Relaxed structures from a DFT study of the ligand transfer F* + SiCl2(CH3)2 → Cl* + SiFCl(CH3)2, which hands Cl to the added Hf atom (originally bonded to 6 F) on HfF4(100) with one added HfF4 unit

They can include metastable forms and reference structures, such as a clean host or a free molecule. Learned potentials proposed many of the starting structures, and made any amorphous part.

A slab (132 F and 33 Hf atoms), relaxed in r2SCAN+rVV10 with the first 54 atoms held:
165
Lattice="12.5099 0 0 -3.1301 12.1119 0 0 0 32.5" pbc="T T F"
F 6.862 3.337 6
F -0.847 4.198 6.009
F -0.958 9.393 6
F 3.844 10.254 6.009
F 12.185 1.041 6.611
F 3.534 3.062 6.595
F 4.365 7.097 6.611
F 8.224 9.118 6.595
F 9.27 5.714 6.898
F 1.45 11.769 6.898
F 7.005 0.626 7.086
F -0.815 6.682 7.086
F 9.272 3.13 7.294
F 1.452 9.186 7.294
Hf 7.364 2.529 7.61
Hf 10.753 4.718 7.566
Hf -0.456 8.585 7.61
Hf 2.933 10.774 7.566
F 1.586 2.205 8.095
F 6.276 8.261 8.095
F 4.196 5.037 8.199
F 8.885 11.093 8.199
F 5.468 2.561 8.308
F 10.158 8.617 8.308
F 11.482 2.902 8.389
F 3.661 8.958 8.389
Hf -0.117 1.059 8.47
Hf 3.429 3.119 8.461
Hf 4.573 7.115 8.47
Hf 8.118 9.175 8.461
F 7.421 4.031 8.985
F -0.319 5.206 9.028
F -0.399 10.087 8.985
F 4.371 11.262 9.028
F 1.973 4.347 9.243
F 6.662 10.404 9.243
F 10.512 0.708 9.254
F 3.602 1.217 9.28
F 8.157 1.512 9.276
F 6.129 6.044 9.302
F 2.691 6.764 9.254
F 8.292 7.274 9.28
F 0.337 7.568 9.277
F -1.691 12.1 9.302
F 9.638 5.04 9.384
F 1.818 11.096 9.384
F 0.243 1.979 10.409
F 4.248 3.604 10.396
Hf 7.881 5.522 10.368
Hf 1.084 5.927 10.354
F 4.932 8.034 10.41
F 8.938 9.661 10.396
Hf 0.06 11.578 10.368
Hf 5.774 11.983 10.354
F 7.172 0.333 11.418
F 6.29 4.59 11.42
F 2.769 5.385 11.432
F -0.666 6.397 11.399
F 0.864 9.91 11.369
F 5.279 10.255 11.45
F -1.517 10.651 11.422
F 7.441 11.437 11.421
F 4.658 0.383 11.51
F 2.287 0.935 11.505
F 9.456 1.516 11.521
F 8.684 3.913 11.46
F 0.605 4.204 11.473
F 9.35 6.43 11.518
F 6.974 6.969 11.521
F 1.626 7.548 11.537
F -0.025 0.387 12.273
Hf 0.913 2.27 12.334
Hf 4.388 4.418 12.319
F 4.694 6.43 12.331
Hf 5.606 8.325 12.335
F 7.473 9.126 12.349
Hf 9.068 10.482 12.298
F 2.797 3.074 12.392
F 5.201 2.569 12.731
F 3.613 8.591 12.744
F 9.86 8.627 12.737
F 11.439 2.581 12.774
F 2.599 10.794 12.936
Hf 5.98 0.7 13.124
F 7.566 2.05 13.133
Hf 9.425 2.867 13.131
F 10.339 4.76 13.146
Hf 10.653 6.775 13.129
F -0.266 8.161 13.148
Hf 1.613 8.955 13.072
F -0.113 5.771 13.795
F 0.322 10.407 13.761
F 8.04 4.217 13.947
F 5.657 4.759 13.948
F 5.595 9.677 13.93
F -2.171 10.842 13.908
F 4.09 0.564 13.993
F 9.733 0.948 14.019
F 1.546 1.145 13.97
F 0.975 3.572 14.004
F 3.154 4.917 14.025
F 8.676 6.6 13.986
F 6.269 7.274 14.041
F 7.864 10.931 13.961
F 4.463 11.825 14.01
F 1.915 7.145 14.093
F 2.407 9.455 15.023
Hf -0.657 11.706 15.027
F 6.143 1.4 15.102
F 10.036 3.155 15.069
Hf 1.397 5.316 15.062
Hf 7.153 5.685 15.087
F -1.745 7.345 15.058
Hf 6.16 11.301 15.102
F -0.9 9.718 15.721
F -0.276 4.393 16.035
F 2.82 1.366 16.053
F 6.98 9.686 16.067
F 6.726 3.849 16.168
F 8.832 5.154 16.188
F 5.397 6.017 16.181
F 0.423 6.734 16.157
F 4.498 10.434 16.178
F 1.041 11.308 16.199
F 8.426 0.719 16.269
F 2.148 3.893 16.42
F 2.809 6.3 16.36
F 7.533 7.226 16.433
F -2.181 11.856 16.401
F 7.648 12.048 16.37
Hf 2.581 10.191 16.942
Hf 6.97 1.976 16.997
Hf 10.444 4.098 16.983
F 11.335 2.199 17.069
F 4.934 2.331 17.146
Hf -0.927 8.069 17.063
F 1.113 8.825 17.054
F 9.597 8.489 17.191
F 10.758 6.105 17.282
F 6.254 0.001 17.407
F 8.761 2.926 17.379
F 3.616 8.516 17.58
Hf 3.03 2.588 17.777
Hf 4.178 6.525 17.824
Hf 12.104 0.46 17.904
F 1.073 1.937 17.931
Hf 7.583 8.734 17.909
F 4.082 4.515 17.951
F -0.917 9.925 18.124
F 8.59 10.555 18.17
F 3.384 0.67 18.394
F 5.939 7.261 18.376
F 6.126 9.807 18.535
F 10.722 4.017 18.835
F -0.361 7.546 18.784
F 1.668 10.51 18.806
F 6.826 2.107 18.865
F 10.964 0.809 19.343
F -2.05 11.939 19.317
F 3.283 6.555 19.467
F 8.277 7.989 19.489
F 2.802 2.999 19.594
Hf -0.185 11.112 19.672
F -0.661 9.757 20.873
F 3.707 0.112 20.989

A slab (2 C, 2 Cl, 132 F, 6 H, 33 Hf and 1 Si atoms), relaxed in r2SCAN+rVV10 with the first 54 atoms held:
176
Lattice="12.5099 0 0 -3.1301 12.1119 0 0 0 32.5" pbc="T T F"
F 6.862 3.337 6
F -0.847 4.198 6.009
F -0.958 9.393 6
F 3.844 10.254 6.009
F 12.185 1.041 6.611
F 3.534 3.062 6.595
F 4.365 7.097 6.611
F 8.224 9.118 6.595
F 9.27 5.714 6.898
F 1.45 11.769 6.898
F 7.005 0.626 7.086
F -0.815 6.682 7.086
F 9.272 3.13 7.294
F 1.452 9.186 7.294
Hf 7.364 2.529 7.61
Hf 10.753 4.718 7.566
Hf -0.456 8.585 7.61
Hf 2.933 10.774 7.566
F 1.586 2.205 8.095
F 6.276 8.261 8.095
F 4.196 5.037 8.199
F 8.885 11.093 8.199
F 5.468 2.561 8.308
F 10.158 8.617 8.308
F 11.482 2.902 8.389
F 3.661 8.958 8.389
Hf -0.117 1.059 8.47
Hf 3.429 3.119 8.461
Hf 4.573 7.115 8.47
Hf 8.118 9.175 8.461
F 7.421 4.031 8.985
F -0.319 5.206 9.028
F -0.399 10.087 8.985
F 4.371 11.262 9.028
F 1.973 4.347 9.243
F 6.662 10.404 9.243
F 10.512 0.708 9.254
F 3.602 1.217 9.28
F 8.157 1.512 9.276
F 6.129 6.044 9.302
F 2.691 6.764 9.254
F 8.292 7.274 9.28
F 0.337 7.568 9.277
F -1.691 12.1 9.302
F 9.638 5.04 9.384
F 1.818 11.096 9.384
F 0.243 1.979 10.409
F 4.248 3.604 10.396
Hf 7.881 5.522 10.368
Hf 1.084 5.927 10.354
F 4.932 8.034 10.41
F 8.938 9.661 10.396
Hf 0.06 11.578 10.368
Hf 5.774 11.983 10.354
F 7.177 0.329 11.428
F 6.288 4.593 11.421
F 2.77 5.39 11.434
F -0.667 6.377 11.402
F 0.849 9.936 11.41
F 5.283 10.254 11.446
F -1.523 10.653 11.412
F 7.443 11.442 11.424
F 4.671 0.394 11.491
F 2.289 0.931 11.511
F 9.452 1.521 11.512
F 8.677 3.908 11.453
F 0.611 4.202 11.473
F 9.345 6.427 11.53
F 6.974 6.971 11.52
F 1.632 7.559 11.519
F -0.02 0.386 12.286
Hf 0.912 2.268 12.335
Hf 4.386 4.42 12.319
F 4.693 6.434 12.341
Hf 5.609 8.327 12.331
F 7.475 9.128 12.348
Hf 9.072 10.481 12.299
F 2.793 3.075 12.388
F 5.194 2.572 12.738
F 3.617 8.601 12.727
F 9.861 8.624 12.723
F 11.436 2.583 12.765
F 2.568 10.797 12.961
Hf 5.968 0.699 13.124
F 7.562 2.05 13.15
Hf 9.42 2.867 13.123
F 10.333 4.76 13.14
Hf 10.656 6.779 13.138
F -0.258 8.14 13.1
Hf 1.622 8.939 13.085
F -0.141 5.764 13.832
F 4.043 0.533 13.942
F 8.036 4.231 13.935
F 5.654 4.766 13.948
F 5.599 9.679 13.924
F 0.326 10.304 13.899
F -2.132 10.822 13.894
F 9.739 0.939 13.992
F 1.546 1.162 13.984
F 0.965 3.574 14.002
F 3.158 4.901 14.029
F 8.708 6.605 14.027
F 6.287 7.276 14.039
F 7.885 10.928 13.97
F 4.449 11.822 14.011
F 1.919 7.111 14.069
F 2.468 9.402 15.019
Hf -0.663 11.717 15.044
F 6.088 1.401 15.095
F 10.034 3.155 15.061
Hf 1.403 5.297 15.071
Hf 7.147 5.685 15.087
F -1.708 7.466 15.05
Hf 6.16 11.305 15.095
F -0.974 9.85 15.94
F 2.844 1.336 16.105
F -0.256 4.38 16.069
F 0.429 6.737 16.125
F 6.997 9.68 16.056
F 8.414 0.765 16.205
F 6.699 3.844 16.155
F 8.801 5.129 16.196
F 5.393 6.021 16.187
F 4.536 10.441 16.189
F 1.095 11.333 16.151
F -2.271 11.962 16.311
F 2.181 3.87 16.411
F 2.801 6.286 16.372
F 7.54 7.224 16.44
F 7.595 12.057 16.387
Hf 2.597 10.202 16.925
Hf 6.959 1.979 16.991
Hf 10.432 4.094 16.973
F 1.093 8.849 17.018
F 11.306 2.21 17.076
Hf -0.901 8.042 17.088
F 4.922 2.314 17.196
F 10.726 6.108 17.2
F 9.62 8.454 17.278
F 6.3 0.016 17.375
F 8.755 2.929 17.382
F 3.605 8.505 17.573
Hf 3.017 2.576 17.819
Hf 4.173 6.523 17.832
Hf 12.095 0.472 17.895
F 1.048 1.998 17.921
Hf 7.578 8.741 17.904
F 4.067 4.513 17.979
F 8.577 10.557 18.142
F 5.938 7.256 18.378
F -0.869 9.7 18.432
F 3.351 0.652 18.5
F 6.112 9.805 18.523
F -0.227 7.287 18.696
F 1.713 10.578 18.711
F 10.698 4.077 18.833
F 6.847 2.113 18.863
F -2.025 11.951 19.141
F 10.969 0.819 19.353
F 3.315 6.565 19.497
F 8.233 8.029 19.526
F 2.787 3.003 19.635
Hf -0.177 11.107 19.801
H -1.448 6.67 20.688
Cl 1.103 8.977 20.905
F 4.014 0.02 20.978
H 10.269 8.211 21.084
F -1.377 10.575 21.174
C -1.674 7.374 21.489
H 10.212 6.866 22.23
Si -0.138 7.939 22.317
Cl 1.038 6.333 22.79
H -0.859 9.947 23.503
C -0.311 9.046 23.776
H 0.666 9.327 24.17
H -0.86 8.522 24.561

A slab (2 C, 2 Cl, 132 F, 6 H, 33 Hf and 1 Si atoms), relaxed in r2SCAN+rVV10 with the first 54 atoms held:
176
Lattice="12.5099 0 0 -3.1301 12.1119 0 0 0 32.5" pbc="T T F"
F 6.862 3.337 6
F -0.847 4.198 6.009
F -0.958 9.393 6
F 3.844 10.254 6.009
F 12.185 1.041 6.611
F 3.534 3.062 6.595
F 4.365 7.097 6.611
F 8.224 9.118 6.595
F 9.27 5.714 6.898
F 1.45 11.769 6.898
F 7.005 0.626 7.086
F -0.815 6.682 7.086
F 9.272 3.13 7.294
F 1.452 9.186 7.294
Hf 7.364 2.529 7.61
Hf 10.753 4.718 7.566
Hf -0.456 8.585 7.61
Hf 2.933 10.774 7.566
F 1.586 2.205 8.095
F 6.276 8.261 8.095
F 4.196 5.037 8.199
F 8.885 11.093 8.199
F 5.468 2.561 8.308
F 10.158 8.617 8.308
F 11.482 2.902 8.389
F 3.661 8.958 8.389
Hf -0.117 1.059 8.47
Hf 3.429 3.119 8.461
Hf 4.573 7.115 8.47
Hf 8.118 9.175 8.461
F 7.421 4.031 8.985
F -0.319 5.206 9.028
F -0.399 10.087 8.985
F 4.371 11.262 9.028
F 1.973 4.347 9.243
F 6.662 10.404 9.243
F 10.512 0.708 9.254
F 3.602 1.217 9.28
F 8.157 1.512 9.276
F 6.129 6.044 9.302
F 2.691 6.764 9.254
F 8.292 7.274 9.28
F 0.337 7.568 9.277
F -1.691 12.1 9.302
F 9.638 5.04 9.384
F 1.818 11.096 9.384
F 0.243 1.979 10.409
F 4.248 3.604 10.396
Hf 7.881 5.522 10.368
Hf 1.084 5.927 10.354
F 4.932 8.034 10.41
F 8.938 9.661 10.396
Hf 0.06 11.578 10.368
Hf 5.774 11.983 10.354
F 7.175 0.331 11.425
F 6.29 4.591 11.42
F 2.772 5.389 11.43
F -0.666 6.385 11.402
F 0.843 9.92 11.389
F 5.284 10.256 11.447
F -1.526 10.654 11.408
F 7.448 11.446 11.421
F 4.657 0.398 11.503
F 2.283 0.931 11.513
F 9.455 1.523 11.51
F 8.683 3.915 11.462
F 0.611 4.201 11.473
F 9.351 6.426 11.526
F 6.976 6.971 11.519
F 1.628 7.549 11.534
F -0.021 0.393 12.301
Hf 0.914 2.268 12.339
Hf 4.388 4.42 12.318
F 4.698 6.432 12.335
Hf 5.609 8.326 12.33
F 7.472 9.13 12.343
Hf 9.07 10.482 12.298
F 2.797 3.075 12.39
F 5.197 2.572 12.733
F 3.616 8.591 12.725
F 9.856 8.625 12.737
F 11.437 2.585 12.772
F 2.581 10.798 12.909
Hf 5.969 0.701 13.125
F 7.564 2.045 13.135
Hf 9.421 2.864 13.127
Hf 10.657 6.778 13.137
F -0.265 8.154 13.125
Hf 1.622 8.949 13.076
F 10.336 4.761 13.161
F -0.114 5.771 13.807
F 0.337 10.348 13.849
F 8.032 4.219 13.944
F 5.655 4.765 13.95
F 5.592 9.68 13.922
F -2.136 10.835 13.88
F 4.07 0.547 13.992
F 9.723 0.926 13.986
F 1.575 1.167 13.999
F 0.971 3.571 14.001
F 3.152 4.919 14.021
F 8.692 6.605 14.002
F 6.288 7.281 14.034
F 7.88 10.923 13.97
F 4.423 11.816 14.037
F 1.908 7.147 14.111
F 2.491 9.46 14.983
Hf -0.666 11.7 15.047
F 6.108 1.443 15.089
F 10.021 3.135 15.068
Hf 1.399 5.301 15.068
Hf 7.156 5.69 15.083
F -1.719 7.384 15.067
Hf 6.155 11.299 15.097
F -0.98 9.776 15.827
F -0.274 4.369 16.036
F 6.998 9.68 16.06
F 8.405 0.757 16.222
F 2.827 1.27 16.202
F 6.702 3.872 16.185
F 8.834 5.147 16.178
F 5.398 6.058 16.159
F 0.417 6.685 16.181
F 4.548 10.436 16.207
F 1.054 11.295 16.183
F -2.288 11.907 16.3
F 2.171 3.852 16.403
F 2.804 6.266 16.373
F 7.564 7.225 16.439
F 7.591 12.067 16.372
F 1.123 8.798 16.929
Hf 2.6 10.185 16.912
Hf 6.954 1.984 16.986
Hf 10.438 4.095 16.979
F 11.332 2.211 17.057
Hf -0.891 8.056 17.09
F 4.911 2.306 17.185
F 10.756 6.103 17.284
F 9.639 8.483 17.3
F 6.264 0.012 17.357
F 8.749 2.935 17.378
F 3.619 8.492 17.557
Hf 3.016 2.614 17.836
Hf 4.191 6.521 17.82
Hf 12.092 0.465 17.876
F 4.12 4.509 17.928
Hf 7.574 8.731 17.912
F 1.067 1.962 17.954
F 8.515 10.564 18.145
F -0.754 9.874 18.245
F 5.965 7.216 18.384
F 6.079 9.759 18.522
F 3.429 0.791 18.738
F 1.697 10.475 18.695
F 10.702 4.019 18.835
F -0.269 7.476 18.778
F 6.832 2.097 18.861
F -2.058 11.866 19.09
F 10.985 0.838 19.349
F 3.324 6.532 19.48
F 8.235 8.067 19.549
F 2.698 3.211 19.591
Hf -0.154 11.101 19.78
F -1.114 9.9 20.885
F 1.251 11.252 21.039
H 9.091 10.329 21.383
H 8.213 11.878 21.452
Cl 2.01 0.842 21.584
C 8.746 11.128 22.038
H 8.045 10.704 22.762
Si -2.366 11.884 22.961
H -0.799 10.037 23.301
C -1.269 10.783 23.942
Cl 0.06 1.283 24.152
H -0.493 11.361 24.444
H -1.862 10.27 24.702

A slab (2 C, 2 Cl, 132 F, 6 H, 33 Hf and 1 Si atoms), relaxed in r2SCAN+rVV10 with the first 54 atoms held:
176
Lattice="12.5099 0 0 -3.1301 12.1119 0 0 0 32.5" pbc="T T F"
F 6.862 3.337 6
F -0.847 4.198 6.009
F -0.958 9.393 6
F 3.844 10.254 6.009
F 12.185 1.041 6.611
F 3.534 3.062 6.595
F 4.365 7.097 6.611
F 8.224 9.118 6.595
F 9.27 5.714 6.898
F 1.45 11.769 6.898
F 7.005 0.626 7.086
F -0.815 6.682 7.086
F 9.272 3.13 7.294
F 1.452 9.186 7.294
Hf 7.364 2.529 7.61
Hf 10.753 4.718 7.566
Hf -0.456 8.585 7.61
Hf 2.933 10.774 7.566
F 1.586 2.205 8.095
F 6.276 8.261 8.095
F 4.196 5.037 8.199
F 8.885 11.093 8.199
F 5.468 2.561 8.308
F 10.158 8.617 8.308
F 11.482 2.902 8.389
F 3.661 8.958 8.389
Hf -0.117 1.059 8.47
Hf 3.429 3.119 8.461
Hf 4.573 7.115 8.47
Hf 8.118 9.175 8.461
F 7.421 4.031 8.985
F -0.319 5.206 9.028
F -0.399 10.087 8.985
F 4.371 11.262 9.028
F 1.973 4.347 9.243
F 6.662 10.404 9.243
F 10.512 0.708 9.254
F 3.602 1.217 9.28
F 8.157 1.512 9.276
F 6.129 6.044 9.302
F 2.691 6.764 9.254
F 8.292 7.274 9.28
F 0.337 7.568 9.277
F -1.691 12.1 9.302
F 9.638 5.04 9.384
F 1.818 11.096 9.384
F 0.243 1.979 10.409
F 4.248 3.604 10.396
Hf 7.881 5.522 10.368
Hf 1.084 5.927 10.354
F 4.932 8.034 10.41
F 8.938 9.661 10.396
Hf 0.06 11.578 10.368
Hf 5.774 11.983 10.354
F 7.175 0.33 11.424
F 6.29 4.591 11.42
F 2.772 5.388 11.43
F -0.666 6.386 11.401
F 0.844 9.919 11.387
F 5.283 10.255 11.448
F -1.525 10.655 11.411
F 7.447 11.444 11.421
F 4.657 0.397 11.503
F 2.284 0.931 11.512
F 9.456 1.522 11.512
F 8.684 3.915 11.464
F 0.61 4.201 11.473
F 9.351 6.426 11.524
F 6.976 6.972 11.518
F 1.628 7.549 11.534
F -0.022 0.392 12.298
Hf 0.914 2.268 12.338
Hf 4.389 4.42 12.318
F 4.698 6.431 12.335
Hf 5.609 8.327 12.33
F 7.473 9.13 12.345
Hf 9.069 10.482 12.299
F 2.797 3.075 12.391
F 5.197 2.572 12.734
F 3.615 8.59 12.728
F 9.857 8.626 12.737
F 11.437 2.584 12.772
F 2.583 10.797 12.907
Hf 5.971 0.7 13.124
F 7.565 2.044 13.132
Hf 9.422 2.864 13.13
Hf 10.657 6.778 13.135
F -0.265 8.155 13.127
Hf 1.621 8.951 13.074
F 10.336 4.761 13.162
F -0.114 5.771 13.801
F 0.336 10.354 13.843
F 8.034 4.214 13.949
F 5.657 4.764 13.949
F 5.592 9.682 13.924
F -2.142 10.835 13.885
F 4.075 0.547 13.993
F 9.722 0.928 13.993
F 1.571 1.163 13.995
F 0.97 3.571 13.999
F 3.152 4.921 14.019
F 8.689 6.603 13.997
F 6.287 7.281 14.033
F 7.878 10.925 13.97
F 4.425 11.816 14.04
F 1.908 7.149 14.111
F 2.488 9.466 14.983
Hf -0.667 11.701 15.046
F 6.117 1.444 15.091
F 10.025 3.134 15.072
Hf 1.396 5.304 15.064
Hf 7.157 5.69 15.082
F -1.723 7.379 15.064
Hf 6.156 11.298 15.103
F -0.973 9.771 15.82
F -0.274 4.368 16.037
F 6.997 9.679 16.061
F 8.407 0.754 16.231
F 2.827 1.287 16.176
F 6.704 3.874 16.187
F 8.837 5.148 16.178
F 5.395 6.061 16.153
F 0.413 6.687 16.175
F 4.545 10.435 16.212
F 1.05 11.3 16.189
F -2.27 11.898 16.323
F 2.168 3.856 16.394
F 2.799 6.268 16.373
F 7.564 7.225 16.434
F 7.598 12.062 16.381
F 1.12 8.8 16.925
Hf 2.596 10.186 16.914
Hf 6.954 1.985 16.987
Hf 10.439 4.095 16.983
F 11.329 2.208 17.075
Hf -0.891 8.059 17.09
F 4.913 2.312 17.17
F 10.759 6.104 17.286
F 9.64 8.485 17.284
F 6.26 0.012 17.366
F 8.746 2.934 17.382
F 3.611 8.493 17.565
Hf 3.016 2.616 17.817
Hf 4.191 6.523 17.814
Hf 12.094 0.46 17.893
F 1.072 1.951 17.949
F 4.131 4.509 17.913
Hf 7.584 8.727 17.912
F -0.769 9.887 18.249
F 8.538 10.556 18.15
F 5.961 7.222 18.373
F 6.096 9.761 18.532
F 3.438 0.803 18.698
F 1.691 10.457 18.698
F 10.693 4.023 18.84
F -0.264 7.485 18.776
F 6.817 2.101 18.865
F -2.048 11.875 19.138
F 10.987 0.821 19.362
F 3.351 6.514 19.488
F 8.243 8.006 19.521
F 2.676 3.25 19.561
Hf -0.149 11.113 19.782
F -0.94 9.879 20.951
F 1.327 11.448 20.951
H 5.318 1.629 21.105
H 4.457 3.181 21.275
Cl 2.003 0.848 21.566
C 4.877 2.331 21.813
H 5.669 2.699 22.47
Si 3.579 1.534 22.843
H 1.381 11.444 23.361
C 4.062 0.139 23.939
Cl 2.625 2.967 23.953
H 0.065 11.867 24.476
H 4.788 0.497 24.672

A slab (1 Cl, 131 F and 33 Hf atoms), relaxed in r2SCAN+rVV10 with the first 54 atoms held:
165
Lattice="12.5099 0 0 -3.1301 12.1119 0 0 0 32.5" pbc="T T F"
F 6.862 3.337 6
F -0.847 4.198 6.009
F -0.958 9.393 6
F 3.844 10.254 6.009
F 12.185 1.041 6.611
F 3.534 3.062 6.595
F 4.365 7.097 6.611
F 8.224 9.118 6.595
F 9.27 5.714 6.898
F 1.45 11.769 6.898
F 7.005 0.626 7.086
F -0.815 6.682 7.086
F 9.272 3.13 7.294
F 1.452 9.186 7.294
Hf 7.364 2.529 7.61
Hf 10.753 4.718 7.566
Hf -0.456 8.585 7.61
Hf 2.933 10.774 7.566
F 1.586 2.205 8.095
F 6.276 8.261 8.095
F 4.196 5.037 8.199
F 8.885 11.093 8.199
F 5.468 2.561 8.308
F 10.158 8.617 8.308
F 11.482 2.902 8.389
F 3.661 8.958 8.389
Hf -0.117 1.059 8.47
Hf 3.429 3.119 8.461
Hf 4.573 7.115 8.47
Hf 8.118 9.175 8.461
F 7.421 4.031 8.985
F -0.319 5.206 9.028
F -0.399 10.087 8.985
F 4.371 11.262 9.028
F 1.973 4.347 9.243
F 6.662 10.404 9.243
F 10.512 0.708 9.254
F 3.602 1.217 9.28
F 8.157 1.512 9.276
F 6.129 6.044 9.302
F 2.691 6.764 9.254
F 8.292 7.274 9.28
F 0.337 7.568 9.277
F -1.691 12.1 9.302
F 9.638 5.04 9.384
F 1.818 11.096 9.384
F 0.243 1.979 10.409
F 4.248 3.604 10.396
Hf 7.881 5.522 10.368
Hf 1.084 5.927 10.354
F 4.932 8.034 10.41
F 8.938 9.661 10.396
Hf 0.06 11.578 10.368
Hf 5.774 11.983 10.354
F 7.173 0.336 11.42
F 6.291 4.59 11.42
F 2.769 5.385 11.432
F -0.667 6.396 11.398
F 0.864 9.911 11.37
F 5.278 10.254 11.45
F -1.517 10.652 11.421
F 7.439 11.436 11.423
F 4.66 0.383 11.507
F 2.287 0.935 11.506
F 9.456 1.516 11.521
F 8.684 3.912 11.46
F 0.606 4.204 11.473
F 9.35 6.429 11.52
F 6.974 6.969 11.521
F 1.627 7.548 11.536
F -0.026 0.387 12.271
Hf 0.913 2.27 12.333
Hf 4.389 4.418 12.319
F 4.694 6.43 12.331
Hf 5.606 8.325 12.334
F 7.472 9.126 12.348
Hf 9.069 10.482 12.299
F 2.797 3.074 12.393
F 5.203 2.57 12.73
F 3.613 8.59 12.745
F 9.86 8.628 12.736
F 11.439 2.581 12.775
F 2.598 10.794 12.936
Hf 5.98 0.699 13.125
F 7.566 2.05 13.142
Hf 9.424 2.867 13.131
F 10.339 4.761 13.149
Hf 10.653 6.776 13.129
F -0.266 8.161 13.143
Hf 1.614 8.955 13.072
F -0.114 5.772 13.795
F 0.323 10.402 13.768
F 8.038 4.223 13.941
F 5.654 4.759 13.949
F 5.596 9.676 13.931
F -2.168 10.842 13.907
F 4.085 0.563 13.983
F 9.735 0.944 14.017
F 1.54 1.145 13.969
F 0.976 3.572 14.003
F 3.153 4.918 14.024
F 8.679 6.604 13.992
F 6.27 7.273 14.042
F 7.867 10.927 13.964
F 4.463 11.823 14.011
F 1.913 7.145 14.093
F 2.413 9.454 15.023
Hf -0.656 11.71 15.026
F 6.137 1.392 15.106
F 10.028 3.152 15.07
Hf 1.397 5.315 15.061
Hf 7.152 5.685 15.087
F -1.738 7.355 15.057
Hf 6.16 11.3 15.103
F -0.904 9.729 15.732
F 2.824 1.381 16.035
F -0.281 4.39 16.031
F 6.979 9.685 16.072
F 6.724 3.842 16.164
F 8.826 5.15 16.19
F 5.399 6.011 16.185
F 0.424 6.728 16.16
F 4.499 10.437 16.181
F 1.048 11.313 16.19
F 8.427 0.721 16.269
F 2.145 3.898 16.423
F 2.813 6.303 16.354
F 7.534 7.226 16.436
F -2.176 11.867 16.403
F 7.649 12.046 16.371
Hf 2.58 10.192 16.943
Hf 6.971 1.973 17
Hf 10.441 4.099 16.983
F 1.112 8.824 17.046
F 11.324 2.198 17.072
Hf -0.924 8.069 17.06
F 4.935 2.324 17.157
F 9.602 8.495 17.192
F 10.751 6.107 17.272
F 6.257 -0.001 17.413
F 8.76 2.927 17.383
F 3.615 8.517 17.582
Hf 3.028 2.583 17.771
Hf 4.175 6.524 17.824
Hf 12.104 0.464 17.905
F 1.066 1.951 17.924
Hf 7.587 8.734 17.912
F 4.075 4.513 17.954
F -0.9 9.922 18.142
F 8.595 10.557 18.17
F 3.355 0.642 18.352
F 5.934 7.262 18.38
F 6.135 9.806 18.547
F 10.725 4.024 18.834
F -0.355 7.524 18.774
F 1.661 10.506 18.804
F 6.833 2.106 18.867
F -2.044 11.957 19.314
F 10.975 0.804 19.354
F 3.258 6.554 19.455
F 8.289 7.979 19.484
F 2.825 2.96 19.597
Hf -0.187 11.128 19.679
F 3.791 0.171 20.899
Cl -0.804 9.56 21.259
